Relaxed structures from a DFT study of these cases:
- Mo(C6H6)2 adsorbed on a full inhibitor layer of acetic acid (bound by AcOH + OH* → C2H3O2* + H2O; 3.4 per nm²) on amorphous SiO2 with 4.1 OH per nm²
- the reaction [C2H3O2]* + Mo(C6H6)2 → [C2H3O2]Mo(C6H6)* + C6H6 at a full inhibitor layer of acetic acid (bound by AcOH + OH* → C2H3O2* + H2O; 3.4 per nm²) on amorphous SiO2 with 4.1 OH per nm²
- the reaction O-H* + Mo(C6H6)2 → O-Mo(C6H6)(C6H6·H)* at a full inhibitor layer of acetic acid (bound by AcOH + OH* → C2H3O2* + H2O; 3.4 per nm²) on amorphous SiO2 with 4.1 OH per nm²
- Mo(C6H6)2 adsorbed on a full inhibitor layer of acetic acid (bound by AcOH + OH* → C2H3O2* + H2O; 3.4 per nm²), less one molecule per cell, on amorphous SiO2 with 4.1 OH per nm²
- the reaction O-H* + Mo(C6H6)2 → O-Mo(C6H6)(C6H6·H)* at a full inhibitor layer of acetic acid (bound by AcOH + OH* → C2H3O2* + H2O; 3.4 per nm²), less one molecule per cell, on amorphous SiO2 with 4.1 OH per nm²
- the reaction [C2H3O2]* + Mo(C6H6)2 → [C2H3O2]Mo(C6H6)* + C6H6 at a full inhibitor layer of acetic acid (bound by AcOH + OH* → C2H3O2* + H2O; 3.4 per nm²), less one molecule per cell, on amorphous SiO2 with 4.1 OH per nm²

They can include metastable forms and reference structures, such as a clean host or a free molecule. Learned potentials proposed many of the starting structures, and made any amorphous part.

A slab (C8H20O64Si29), relaxed in r2SCAN+rVV10 with the first 34 atoms held:
121
Lattice="12.0481 0 0 -0.1842 12.0409 0 0 0 27.5" pbc="T T F"
H 6.495 8.504 6
H 1.397 2.37 6.221
H 5.891 4.253 6.189
H 11.44 11.547 6.235
O 0.269 11.591 6.618
O 0.771 2.226 6.933
O 8.161 3.645 7.092
H 10.633 4.226 7.212
Si 6.606 3.958 7.436
Si 6.571 8.685 7.449
Si 0.771 0.764 7.654
O 7.192 10.182 7.743
H 2.94 4.14 7.884
Si 9.444 3.98 8.027
O 5.941 2.668 8.148
O 7.549 7.546 8.092
O 5.076 8.57 8.086
O 2.237 0.405 8.21
O 6.488 5.182 8.481
O 9.145 0.083 8.704
O 11.695 0.874 8.784
O 9.067 5.368 8.81
O 3.884 10.753 8.875
O 9.703 2.679 8.951
Si 7.654 6.183 8.968
Si 7.948 10.878 9
Si 3.326 0.06 9.347
Si 10.2 1.178 9.301
Si 4.285 9.267 9.312
O 8.806 9.659 9.647
O 2.968 8.441 9.835
O 6.863 11.426 10.101
O 5.329 9.28 10.562
O 2.308 11.819 10.685
Si 2.999 4.299 9.33
O 3.003 5.894 9.471
O 4.47 1.165 9.661
Si 5.352 2.522 9.657
O 4.367 3.747 9.987
O 1.79 3.598 10.153
O 7.308 6.466 10.515
Si 2.854 7.026 10.581
O 6.531 2.661 10.769
O 10.33 1.09 10.904
Si 9.204 9.486 11.215
O 1.415 6.803 11.298
O 10.691 10.012 11.481
O 11.731 3.262 11.566
O 4.138 7.035 11.587
Si 1.299 3.31 11.674
O 9.014 7.974 11.736
Si 7.101 11.483 11.714
O 9.042 3.171 11.758
Si 10.45 2.352 11.928
Si 4.977 8.404 11.926
Si 7.594 2.467 11.97
Si 7.677 7.086 11.951
Si 2.006 0.29 12.135
O 7.887 0.886 12.06
O 8.198 10.384 12.093
O 1.975 1.925 12.216
O 0.317 11.828 12.336
O 6.413 7.951 12.52
O 1.703 4.575 12.643
Si 1.172 6.117 12.752
Si 11.433 10.605 12.787
O 5.875 11.253 12.751
O 3.987 9.246 12.884
O 7.99 5.916 13.007
O 11.699 6.135 13.328
O 0.272 9.354 13.303
O 2.736 11.602 13.258
O 10.726 1.796 13.407
O 7.056 2.859 13.458
H 5.403 5.171 13.78
O 1.928 7.163 13.759
O 10.397 11.232 13.884
Si 3.352 10.272 13.97
Si 1.136 8.478 14.357
Si 5.892 11.36 14.395
Si 10.258 0.682 14.477
O 9.24 4.205 14.542
Si 8.548 5.66 14.499
O 8.688 1.015 14.744
Si 7.344 1.901 14.749
H 4.105 6.023 14.667
O 6.114 0.871 14.809
C 5.057 5.505 14.76
Si 11.269 6.517 14.865
O 9.681 6.766 14.884
O 2.268 9.488 14.896
O 7.163 10.466 14.927
O 4.522 10.751 14.956
H 9.527 3.824 15.39
H 4.951 4.606 15.372
C 6.078 6.404 15.375
O 0.035 7.839 15.372
O 7.305 5.786 15.546
O 5.905 7.528 15.744
H 9.425 9.545 15.711
O 11.783 5.229 15.769
O 11.049 0.803 15.879
O 7.215 2.784 16.143
C 7.612 10.53 16.22
H 8.204 8.526 16.449
H 10.642 1.423 16.497
C 8.664 9.515 16.491
O 9.307 2.931 16.941
O 7.171 11.334 17.001
C 8.101 2.993 17.121
H 0.268 3.122 17.062
C 11.496 5.094 17.097
H 9.104 9.683 17.469
C 0.233 3.989 17.721
O 10.706 5.812 17.651
H 1.262 4.333 17.854
H 6.838 4.225 18.271
C 7.463 3.342 18.416
H 6.808 2.525 18.725
H 11.858 3.733 18.687
H 8.22 3.538 19.168

A slab (C8H20O64Si29), relaxed in r2SCAN+rVV10 with the first 34 atoms held:
121
Lattice="12.0481 0 0 -0.1842 12.0409 0 0 0 27.5" pbc="T T F"
H 6.495 8.504 6
H 1.397 2.37 6.221
H 5.891 4.253 6.189
H 11.44 11.547 6.235
O 0.269 11.591 6.618
O 0.771 2.226 6.933
O 8.161 3.645 7.092
H 10.633 4.226 7.212
Si 6.606 3.958 7.436
Si 6.571 8.685 7.449
Si 0.771 0.764 7.654
O 7.192 10.182 7.743
H 2.94 4.14 7.884
Si 9.444 3.98 8.027
O 5.941 2.668 8.148
O 7.549 7.546 8.092
O 5.076 8.57 8.086
O 2.237 0.405 8.21
O 6.488 5.182 8.481
O 9.145 0.083 8.704
O 11.695 0.874 8.784
O 9.067 5.368 8.81
O 3.884 10.753 8.875
O 9.703 2.679 8.951
Si 7.654 6.183 8.968
Si 7.948 10.878 9
Si 3.326 0.06 9.347
Si 10.2 1.178 9.301
Si 4.285 9.267 9.312
O 8.806 9.659 9.647
O 2.968 8.441 9.835
O 6.863 11.426 10.101
O 5.329 9.28 10.562
O 2.308 11.819 10.685
Si 2.998 4.298 9.33
O 3.005 5.894 9.469
O 4.471 1.164 9.661
Si 5.352 2.522 9.657
O 4.366 3.746 9.987
O 1.788 3.599 10.153
O 7.307 6.464 10.518
Si 2.854 7.025 10.58
O 6.53 2.659 10.771
O 10.33 1.09 10.903
Si 9.204 9.478 11.215
O 1.418 6.801 11.299
O 10.692 10.001 11.479
O 11.73 3.264 11.566
O 4.14 7.036 11.584
Si 1.297 3.312 11.674
O 9.008 7.968 11.742
Si 7.105 11.478 11.713
O 9.041 3.168 11.758
Si 10.45 2.351 11.929
Si 4.973 8.407 11.921
Si 7.594 2.462 11.97
Si 7.668 7.083 11.96
Si 2.004 0.292 12.133
O 7.889 0.881 12.056
O 8.202 10.38 12.094
O 1.972 1.925 12.216
O 0.317 11.823 12.332
O 6.409 7.964 12.523
O 1.705 4.574 12.644
Si 1.177 6.117 12.755
Si 11.438 10.596 12.782
O 5.884 11.244 12.756
O 3.985 9.245 12.884
O 7.957 5.92 13.032
O 11.702 6.137 13.325
O 0.285 9.349 13.292
O 2.738 11.607 13.258
O 10.731 1.79 13.405
O 7.056 2.843 13.461
O 1.935 7.161 13.76
H 5.636 4.837 13.93
O 10.405 11.22 13.882
Si 3.346 10.275 13.966
H 5.148 6.494 14.245
Si 1.139 8.473 14.354
Si 5.897 11.352 14.399
Si 10.268 0.672 14.473
O 9.242 4.206 14.517
Si 8.549 5.661 14.511
O 8.694 0.994 14.731
C 5.216 5.498 14.687
O 6.123 0.857 14.821
Si 7.356 1.888 14.754
Si 11.27 6.517 14.864
O 9.682 6.773 14.874
O 2.269 9.488 14.894
H 4.222 5.167 14.975
O 7.149 10.439 14.952
O 4.524 10.736 14.955
H 9.511 3.815 15.37
O 0.034 7.842 15.367
O 7.413 5.831 15.671
H 9.447 9.533 15.724
O 11.783 5.227 15.764
O 11.058 0.789 15.874
C 6.088 5.568 15.899
O 7.256 2.775 16.139
C 7.644 10.537 16.228
H 10.678 1.432 16.486
H 8.228 8.51 16.451
C 8.68 9.503 16.498
O 9.353 2.944 16.912
O 5.705 5.458 17.028
O 7.256 11.379 16.995
C 8.152 2.924 17.13
C 11.552 5.162 17.112
H 0.27 3.17 17.151
H 9.118 9.66 17.479
O 10.803 5.927 17.656
C 0.296 4.075 17.756
H 1.34 4.395 17.809
H 6.875 3.981 18.41
C 7.524 3.102 18.459
H 6.889 2.24 18.67
H 11.971 3.889 18.758
H 8.284 3.225 19.222

A slab (C8H20O64Si29), relaxed in r2SCAN+rVV10 with the first 34 atoms held:
121
Lattice="12.0481 0 0 -0.1842 12.0409 0 0 0 27.5" pbc="T T F"
H 6.495 8.504 6
H 1.397 2.37 6.221
H 5.891 4.253 6.189
H 11.44 11.547 6.235
O 0.269 11.591 6.618
O 0.771 2.226 6.933
O 8.161 3.645 7.092
H 10.633 4.226 7.212
Si 6.606 3.958 7.436
Si 6.571 8.685 7.449
Si 0.771 0.764 7.654
O 7.192 10.182 7.743
H 2.94 4.14 7.884
Si 9.444 3.98 8.027
O 5.941 2.668 8.148
O 7.549 7.546 8.092
O 5.076 8.57 8.086
O 2.237 0.405 8.21
O 6.488 5.182 8.481
O 9.145 0.083 8.704
O 11.695 0.874 8.784
O 9.067 5.368 8.81
O 3.884 10.753 8.875
O 9.703 2.679 8.951
Si 7.654 6.183 8.968
Si 7.948 10.878 9
Si 3.326 0.06 9.347
Si 10.2 1.178 9.301
Si 4.285 9.267 9.312
O 8.806 9.659 9.647
O 2.968 8.441 9.835
O 6.863 11.426 10.101
O 5.329 9.28 10.562
O 2.308 11.819 10.685
Si 3.01 4.296 9.326
O 3.029 5.892 9.45
O 4.47 1.161 9.657
Si 5.353 2.515 9.655
O 4.374 3.742 9.99
O 1.796 3.601 10.145
O 7.313 6.453 10.524
Si 2.862 7.018 10.561
O 6.532 2.63 10.766
O 10.322 1.096 10.905
O 1.409 6.792 11.247
Si 9.198 9.48 11.22
O 11.719 3.278 11.524
O 10.673 10.02 11.52
O 4.138 7.028 11.577
O 9.021 3.179 11.745
Si 1.285 3.312 11.659
O 9.01 7.965 11.737
Si 7.099 11.476 11.713
Si 10.438 2.374 11.909
Si 4.972 8.399 11.917
Si 7.587 2.453 11.974
Si 7.673 7.077 11.964
Si 1.991 0.285 12.135
O 7.891 0.871 12.09
O 8.178 10.363 12.093
O 1.949 1.921 12.206
O 0.308 11.815 12.359
O 6.405 7.947 12.524
O 1.682 4.581 12.626
Si 1.158 6.126 12.704
O 5.861 11.229 12.732
Si 11.382 10.634 12.839
O 3.978 9.23 12.879
O 7.987 5.932 13.052
O 11.675 6.167 13.258
O 2.732 11.595 13.254
O 10.71 1.862 13.397
O 7.036 2.851 13.449
O 0.178 9.374 13.411
O 1.908 7.184 13.7
O 10.333 11.303 13.896
Si 3.341 10.263 13.96
H 5.611 4.777 14.093
H 5.065 6.433 14.3
Si 1.116 8.464 14.366
Si 5.893 11.338 14.373
Si 10.288 0.773 14.51
Si 8.509 5.699 14.56
O 9.089 4.204 14.692
O 6.144 0.838 14.779
Si 7.328 1.927 14.768
C 5.183 5.476 14.813
Si 11.294 6.454 14.823
O 8.727 1.125 14.854
O 9.716 6.738 14.933
O 2.264 9.469 14.887
O 7.167 10.442 14.912
O 4.526 10.72 14.943
H 4.215 5.121 15.153
O 0.079 7.739 15.4
H 9.202 3.88 15.621
O 11.773 5.091 15.598
O 7.372 6.046 15.678
H 9.468 9.648 15.736
O 11.209 0.862 15.817
C 6.094 5.654 15.984
O 7.036 2.812 16.118
H 11.425 1.722 16.213
C 7.586 10.517 16.214
H 8.299 8.54 16.43
C 8.691 9.558 16.495
C 11.658 4.547 16.835
O 11.898 3.379 16.99
O 7.082 11.277 16.999
O 5.786 5.526 17.134
C 7.761 3.001 17.239
O 8.918 3.368 17.187
H 9.093 9.738 17.487
H 10.228 5.86 17.688
C 11.234 5.492 17.912
H 11.902 6.354 17.94
H 6.658 1.705 18.473
C 6.994 2.744 18.48
H 6.108 3.381 18.476
H 11.221 4.981 18.869
H 7.608 2.945 19.352

A slab (C8H20O64Si29), relaxed in r2SCAN+rVV10 with the first 34 atoms held:
121
Lattice="12.0481 0 0 -0.1842 12.0409 0 0 0 27.5" pbc="T T F"
H 6.495 8.504 6
H 1.397 2.37 6.221
H 5.891 4.253 6.189
H 11.44 11.547 6.235
O 0.269 11.591 6.618
O 0.771 2.226 6.933
O 8.161 3.645 7.092
H 10.633 4.226 7.212
Si 6.606 3.958 7.436
Si 6.571 8.685 7.449
Si 0.771 0.764 7.654
O 7.192 10.182 7.743
H 2.94 4.14 7.884
Si 9.444 3.98 8.027
O 5.941 2.668 8.148
O 7.549 7.546 8.092
O 5.076 8.57 8.086
O 2.237 0.405 8.21
O 6.488 5.182 8.481
O 9.145 0.083 8.704
O 11.695 0.874 8.784
O 9.067 5.368 8.81
O 3.884 10.753 8.875
O 9.703 2.679 8.951
Si 7.654 6.183 8.968
Si 7.948 10.878 9
Si 3.326 0.06 9.347
Si 10.2 1.178 9.301
Si 4.285 9.267 9.312
O 8.806 9.659 9.647
O 2.968 8.441 9.835
O 6.863 11.426 10.101
O 5.329 9.28 10.562
O 2.308 11.819 10.685
Si 3.01 4.296 9.326
O 3.031 5.892 9.449
O 4.47 1.162 9.657
Si 5.353 2.514 9.656
O 4.374 3.743 9.99
O 1.797 3.601 10.146
O 7.313 6.453 10.524
Si 2.862 7.018 10.561
O 6.53 2.628 10.768
O 10.323 1.096 10.904
O 1.41 6.79 11.246
Si 9.197 9.479 11.22
O 11.717 3.279 11.524
O 10.673 10.018 11.519
O 4.138 7.028 11.576
O 9.02 3.179 11.746
Si 1.284 3.311 11.659
O 9.01 7.964 11.737
Si 7.099 11.476 11.714
Si 10.437 2.375 11.909
Si 4.973 8.398 11.917
Si 7.586 2.451 11.976
Si 7.673 7.077 11.964
Si 1.991 0.284 12.134
O 7.895 0.87 12.088
O 8.177 10.361 12.093
O 1.947 1.921 12.206
O 0.309 11.812 12.358
O 6.405 7.948 12.523
O 1.682 4.58 12.627
Si 1.158 6.125 12.703
O 5.862 11.233 12.734
Si 11.383 10.631 12.837
O 3.98 9.231 12.88
O 7.986 5.931 13.051
O 11.674 6.168 13.255
O 2.732 11.595 13.253
O 10.713 1.86 13.396
O 0.178 9.37 13.409
O 7.036 2.845 13.453
O 1.908 7.182 13.701
O 10.336 11.3 13.894
Si 3.341 10.263 13.96
H 5.599 4.801 14.071
H 5.084 6.464 14.298
Si 1.115 8.462 14.366
Si 5.894 11.337 14.376
Si 10.293 0.77 14.508
Si 8.513 5.688 14.556
O 9.102 4.195 14.67
O 6.149 0.834 14.791
Si 7.334 1.922 14.771
C 5.181 5.499 14.799
Si 11.295 6.449 14.822
O 8.731 1.116 14.851
O 9.716 6.729 14.935
O 2.263 9.468 14.886
O 7.166 10.435 14.908
O 4.525 10.721 14.944
H 4.204 5.158 15.13
O 0.078 7.736 15.399
H 9.231 3.863 15.594
O 11.78 5.086 15.591
O 7.377 6.019 15.68
H 9.462 9.617 15.691
O 11.216 0.86 15.814
C 6.09 5.647 15.976
O 7.056 2.807 16.125
H 11.441 1.721 16.203
C 7.597 10.501 16.206
H 8.307 8.524 16.428
C 8.704 9.541 16.47
C 11.7 4.544 16.832
O 11.956 3.38 16.984
O 7.099 11.254 17.002
O 5.774 5.515 17.123
C 7.802 2.998 17.232
O 8.966 3.34 17.158
H 9.132 9.73 17.45
H 10.222 5.736 17.76
C 11.276 5.485 17.914
H 11.85 6.411 17.868
H 6.635 1.773 18.486
C 7.048 2.783 18.49
H 6.213 3.485 18.51
H 11.384 5.008 18.883
H 7.696 2.934 19.348

A slab (C20H32MoO64Si29), relaxed in r2SCAN+rVV10 with the first 34 atoms held:
146
Lattice="12.0481 0 0 -0.1842 12.0409 0 0 0 27.5" pbc="T T F"
H 6.495 8.504 6
H 1.397 2.37 6.221
H 5.891 4.253 6.189
H 11.44 11.547 6.235
O 0.269 11.591 6.618
O 0.771 2.226 6.933
O 8.161 3.645 7.092
H 10.633 4.226 7.212
Si 6.606 3.958 7.436
Si 6.571 8.685 7.449
Si 0.771 0.764 7.654
O 7.192 10.182 7.743
H 2.94 4.14 7.884
Si 9.444 3.98 8.027
O 5.941 2.668 8.148
O 7.549 7.546 8.092
O 5.076 8.57 8.086
O 2.237 0.405 8.21
O 6.488 5.182 8.481
O 9.145 0.083 8.704
O 11.695 0.874 8.784
O 9.067 5.368 8.81
O 3.884 10.753 8.875
O 9.703 2.679 8.951
Si 7.654 6.183 8.968
Si 7.948 10.878 9
Si 3.326 0.06 9.347
Si 10.2 1.178 9.301
Si 4.285 9.267 9.312
O 8.806 9.659 9.647
O 2.968 8.441 9.835
O 6.863 11.426 10.101
O 5.329 9.28 10.562
O 2.308 11.819 10.685
Si 2.999 4.294 9.327
O 2.994 5.891 9.444
O 4.468 1.165 9.659
Si 5.352 2.52 9.657
O 4.369 3.749 9.986
O 1.791 3.599 10.156
O 7.307 6.471 10.515
Si 2.856 7.016 10.561
O 6.53 2.644 10.767
O 10.321 1.095 10.906
Si 9.202 9.497 11.226
O 1.417 6.793 11.282
O 11.725 3.259 11.554
O 4.153 7.004 11.553
O 10.657 10.07 11.557
Si 1.291 3.302 11.672
O 9.016 7.976 11.737
Si 7.094 11.476 11.709
O 9.021 3.171 11.764
Si 10.436 2.356 11.938
Si 4.974 8.381 11.902
Si 7.579 2.455 11.982
Si 7.674 7.091 11.952
Si 2.01 0.286 12.141
O 7.872 0.872 12.086
O 8.169 10.364 12.099
O 1.979 1.922 12.215
O 0.328 11.832 12.394
O 6.405 7.951 12.524
O 1.696 4.572 12.645
Si 1.173 6.114 12.735
O 5.853 11.207 12.716
O 3.944 9.189 12.848
Si 11.373 10.676 12.883
O 7.974 5.923 13.016
O 2.776 11.583 13.234
O 11.694 6.117 13.315
O 10.7 1.851 13.423
O 0.178 9.387 13.4
O 7.01 2.844 13.455
O 1.9 7.185 13.736
Si 3.353 10.236 13.931
H 5.635 4.836 14.023
O 10.382 11.34 13.989
H 4.875 6.374 14.413
Si 1.105 8.485 14.363
Si 5.903 11.311 14.353
Si 8.488 5.713 14.526
Si 10.291 0.83 14.621
O 9.087 4.233 14.688
O 6.101 0.808 14.765
O 8.676 1.104 14.836
Si 7.287 1.9 14.765
C 5.157 5.401 14.825
Si 11.254 6.501 14.836
O 9.675 6.79 14.873
O 2.26 9.487 14.883
O 7.186 10.431 14.9
O 4.566 10.621 14.912
H 1.027 2.814 15.112
H 4.266 4.883 15.171
H 1.43 0.292 15.293
O 0.047 7.785 15.397
H 9.139 3.915 15.626
O 7.341 6.067 15.638
O 11.665 5.197 15.768
O 11.057 1.122 15.945
C 1.591 2.376 15.928
H 9.433 9.549 15.879
C 1.897 0.961 16.006
C 6.089 5.614 15.973
O 6.97 2.774 16.122
C 7.536 10.438 16.219
H 8.152 8.417 16.273
C 8.56 9.399 16.518
H 3.269 11.567 16.491
C 3.113 0.542 16.628
C 2.307 3.2 16.851
H 2.07 4.257 16.912
C 11.307 4.873 17.024
O 7.038 11.201 17.008
O 5.813 5.475 17.13
C 7.67 3.044 17.235
O 8.767 3.559 17.189
C 3.816 1.378 17.445
O 11.498 3.751 17.435
H 0.222 10.769 17.423
Mo 0.288 1.63 17.486
H 9.656 6.116 17.5
C 3.328 2.696 17.632
H 8.839 9.44 17.567
H 9.887 11.484 17.708
H 11.225 6.882 17.765
C 10.676 5.944 17.853
H 4.706 1.033 17.952
C -0.055 11.587 18.081
H 3.81 3.366 18.336
H 6.887 1.583 18.524
C 6.978 2.672 18.494
H 5.976 3.095 18.486
C 10.552 11.731 18.535
H 9.642 1.664 18.695
C 10.597 1.175 18.827
H 1.991 11.843 18.838
C 1.143 0.127 18.899
H 10.631 5.619 18.889
H 7.543 3.028 19.35
H 10.283 11.088 19.39
C 11.57 1.798 19.637
C 0.821 1.243 19.703
H 11.385 2.766 20.087
H 1.604 1.757 20.247

A slab (C20H32MoO64Si29), relaxed in r2SCAN+rVV10 with the first 34 atoms held:
146
Lattice="12.0481 0 0 -0.1842 12.0409 0 0 0 27.5" pbc="T T F"
H 6.495 8.504 6
H 1.397 2.37 6.221
H 5.891 4.253 6.189
H 11.44 11.547 6.235
O 0.269 11.591 6.618
O 0.771 2.226 6.933
O 8.161 3.645 7.092
H 10.633 4.226 7.212
Si 6.606 3.958 7.436
Si 6.571 8.685 7.449
Si 0.771 0.764 7.654
O 7.192 10.182 7.743
H 2.94 4.14 7.884
Si 9.444 3.98 8.027
O 5.941 2.668 8.148
O 7.549 7.546 8.092
O 5.076 8.57 8.086
O 2.237 0.405 8.21
O 6.488 5.182 8.481
O 9.145 0.083 8.704
O 11.695 0.874 8.784
O 9.067 5.368 8.81
O 3.884 10.753 8.875
O 9.703 2.679 8.951
Si 7.654 6.183 8.968
Si 7.948 10.878 9
Si 3.326 0.06 9.347
Si 10.2 1.178 9.301
Si 4.285 9.267 9.312
O 8.806 9.659 9.647
O 2.968 8.441 9.835
O 6.863 11.426 10.101
O 5.329 9.28 10.562
O 2.308 11.819 10.685
Si 3.008 4.296 9.325
O 3.013 5.893 9.447
O 4.467 1.164 9.658
Si 5.353 2.517 9.655
O 4.374 3.747 9.988
O 1.797 3.599 10.144
O 7.309 6.463 10.518
Si 2.854 7.017 10.563
O 6.535 2.634 10.759
O 10.324 1.096 10.904
Si 9.192 9.498 11.231
O 1.407 6.779 11.265
O 11.725 3.27 11.527
O 4.139 7.019 11.569
O 10.643 10.069 11.583
O 9.024 3.179 11.745
Si 1.289 3.302 11.656
O 9.015 7.974 11.733
Si 7.087 11.484 11.712
Si 10.438 2.367 11.922
Si 4.975 8.39 11.91
Si 7.588 2.456 11.97
Si 7.677 7.087 11.953
Si 1.996 0.28 12.135
O 7.888 0.874 12.084
O 8.146 10.354 12.1
O 1.965 1.918 12.204
O 0.315 11.826 12.386
O 6.405 7.944 12.523
O 1.702 4.565 12.635
Si 1.17 6.105 12.722
O 5.842 11.246 12.724
O 3.974 9.213 12.872
Si 11.36 10.683 12.905
O 7.992 5.929 13.025
O 2.746 11.581 13.241
O 11.7 6.092 13.323
O 10.708 1.873 13.406
O 7.018 2.858 13.437
O 0.158 9.395 13.445
O 1.9 7.187 13.708
Si 3.35 10.25 13.949
H 5.644 4.805 14.036
O 10.381 11.371 14.004
H 4.982 6.412 14.298
Si 1.107 8.47 14.367
Si 5.888 11.348 14.364
Si 8.502 5.709 14.535
Si 10.316 0.873 14.629
O 9.09 4.223 14.689
O 6.122 0.843 14.783
H 1.344 1.818 14.758
Si 7.305 1.937 14.761
C 5.178 5.451 14.78
O 8.698 1.15 14.856
Si 11.279 6.459 14.855
O 9.703 6.762 14.903
O 2.273 9.458 14.885
O 7.167 10.45 14.89
O 4.537 10.693 14.934
H 4.241 5.018 15.12
O 0.079 7.741 15.412
H 9.161 3.908 15.625
O 7.356 6.074 15.643
C 1.823 1.695 15.719
O 11.699 5.141 15.768
H 9.467 9.676 15.807
H 1.515 11.585 15.802
O 11.109 1.184 15.926
C 6.081 5.669 15.95
O 6.966 2.848 16.088
H 1.823 3.791 16.208
C 7.535 10.458 16.204
C 2.032 0.424 16.336
H 8.268 8.476 16.255
C 2.077 2.791 16.535
C 8.627 9.482 16.477
C 11.386 4.789 17.029
O 6.999 11.177 17.01
O 5.769 5.565 17.102
C 3.229 0.326 17.2
C 7.634 3.105 17.222
O 8.76 3.563 17.208
H 3.686 11.496 17.157
O 11.643 3.676 17.432
Mo 0.382 1.554 17.54
H 9.743 6.062 17.489
H 8.936 9.55 17.516
H 11.817 10.686 17.478
H 9.6 11.839 17.727
C 2.531 2.51 17.864
C 10.737 5.831 17.881
H 11.324 6.752 17.863
C 3.469 1.384 17.984
C 11.684 11.532 18.145
H 5.896 3.288 18.393
H 6.687 1.713 18.47
C 6.865 2.792 18.45
H 2.631 3.349 18.543
C 10.292 11.955 18.561
H 4.309 1.436 18.664
H 9.823 2.07 18.651
C 10.643 1.393 18.839
H 10.635 5.461 18.896
H 1.667 11.396 18.922
C 0.713 11.902 18.987
H 7.412 3.107 19.333
H 9.894 11.376 19.41
C 11.706 1.837 19.665
C 0.816 1.032 19.765
H 11.701 2.824 20.112
H 1.674 1.359 20.339

A slab (C14H26MoO64Si29), relaxed in r2SCAN+rVV10 with the first 34 atoms held:
134
Lattice="12.0481 0 0 -0.1842 12.0409 0 0 0 27.5" pbc="T T F"
H 6.495 8.504 6
H 1.397 2.37 6.221
H 5.891 4.253 6.189
H 11.44 11.547 6.235
O 0.269 11.591 6.618
O 0.771 2.226 6.933
O 8.161 3.645 7.092
H 10.633 4.226 7.212
Si 6.606 3.958 7.436
Si 6.571 8.685 7.449
Si 0.771 0.764 7.654
O 7.192 10.182 7.743
H 2.94 4.14 7.884
Si 9.444 3.98 8.027
O 5.941 2.668 8.148
O 7.549 7.546 8.092
O 5.076 8.57 8.086
O 2.237 0.405 8.21
O 6.488 5.182 8.481
O 9.145 0.083 8.704
O 11.695 0.874 8.784
O 9.067 5.368 8.81
O 3.884 10.753 8.875
O 9.703 2.679 8.951
Si 7.654 6.183 8.968
Si 7.948 10.878 9
Si 3.326 0.06 9.347
Si 10.2 1.178 9.301
Si 4.285 9.267 9.312
O 8.806 9.659 9.647
O 2.968 8.441 9.835
O 6.863 11.426 10.101
O 5.329 9.28 10.562
O 2.308 11.819 10.685
Si 2.999 4.298 9.333
O 2.999 5.893 9.478
O 4.471 1.164 9.66
Si 5.355 2.519 9.662
O 4.37 3.746 9.987
O 1.789 3.598 10.155
O 7.295 6.478 10.508
Si 2.852 7.027 10.587
O 6.522 2.639 10.794
O 10.341 1.095 10.901
Si 9.199 9.48 11.215
O 1.421 6.803 11.319
O 10.681 10.015 11.478
O 11.73 3.27 11.581
O 4.14 7.039 11.588
Si 1.299 3.313 11.678
O 9.019 7.965 11.732
Si 7.106 11.482 11.713
O 9.038 3.163 11.759
Si 10.451 2.35 11.934
Si 7.677 7.084 11.945
Si 4.981 8.403 11.926
Si 7.6 2.444 11.986
Si 2.001 0.293 12.13
O 7.929 0.869 12.054
O 8.176 10.358 12.095
O 1.972 1.925 12.215
O 0.316 11.822 12.328
O 6.419 7.954 12.524
O 1.72 4.571 12.648
Si 1.189 6.11 12.774
Si 11.442 10.592 12.779
O 5.876 11.305 12.758
O 4.005 9.25 12.895
O 7.99 5.892 12.974
O 2.738 11.608 13.247
O 0.289 9.336 13.268
O 10.73 1.772 13.404
O 11.722 6.107 13.364
O 7.073 2.794 13.491
H 5.575 5.464 13.562
O 1.939 7.162 13.778
O 10.42 11.205 13.893
Si 3.343 10.28 13.963
O 9.368 4.182 14.411
Si 8.594 5.598 14.438
Si 1.135 8.479 14.353
Si 5.898 11.333 14.403
Si 10.294 0.656 14.485
C 5.16 5.537 14.566
H 4.263 6.154 14.556
O 8.731 0.981 14.788
Si 7.39 1.868 14.799
O 9.667 6.758 14.845
O 6.187 0.807 14.938
H 4.877 4.517 14.864
Si 11.26 6.526 14.883
O 2.255 9.504 14.886
O 7.165 10.429 14.895
O 4.506 10.768 14.953
H 9.673 3.809 15.255
O 0.016 7.865 15.363
O 7.405 5.574 15.542
H 9.361 9.283 15.529
C 6.129 6.081 15.552
O 11.112 0.786 15.87
O 11.75 5.286 15.864
C 7.34 9.701 16.038
O 7.276 2.779 16.173
C 8.759 9.494 16.411
H 10.772 1.471 16.458
O 5.803 6.766 16.524
O 6.37 9.336 16.699
O 9.39 3.047 16.877
H 9.161 10.413 16.856
C 8.191 3.169 17.07
H 8.85 8.684 17.131
C 11.443 5.294 17.201
H 0.29 3.369 17.426
H 2.128 7.458 17.468
O 10.618 6.046 17.648
H 2.628 9.916 17.584
Mo 5.009 8.181 17.739
C 0.212 4.311 17.967
H 7.078 4.694 18
H 1.222 4.716 18.068
C 2.893 7.819 18.144
C 3.163 9.229 18.225
C 7.593 3.774 18.288
H 6.846 3.102 18.712
H 3.509 5.846 18.807
H 8.37 4.004 19.01
H 11.835 4.166 18.955
C 3.631 6.914 18.954
C 4.148 9.709 19.131
H 4.402 10.762 19.123
C 4.722 7.383 19.74
C 4.975 8.795 19.835
H 5.357 6.683 20.268
H 5.793 9.155 20.445
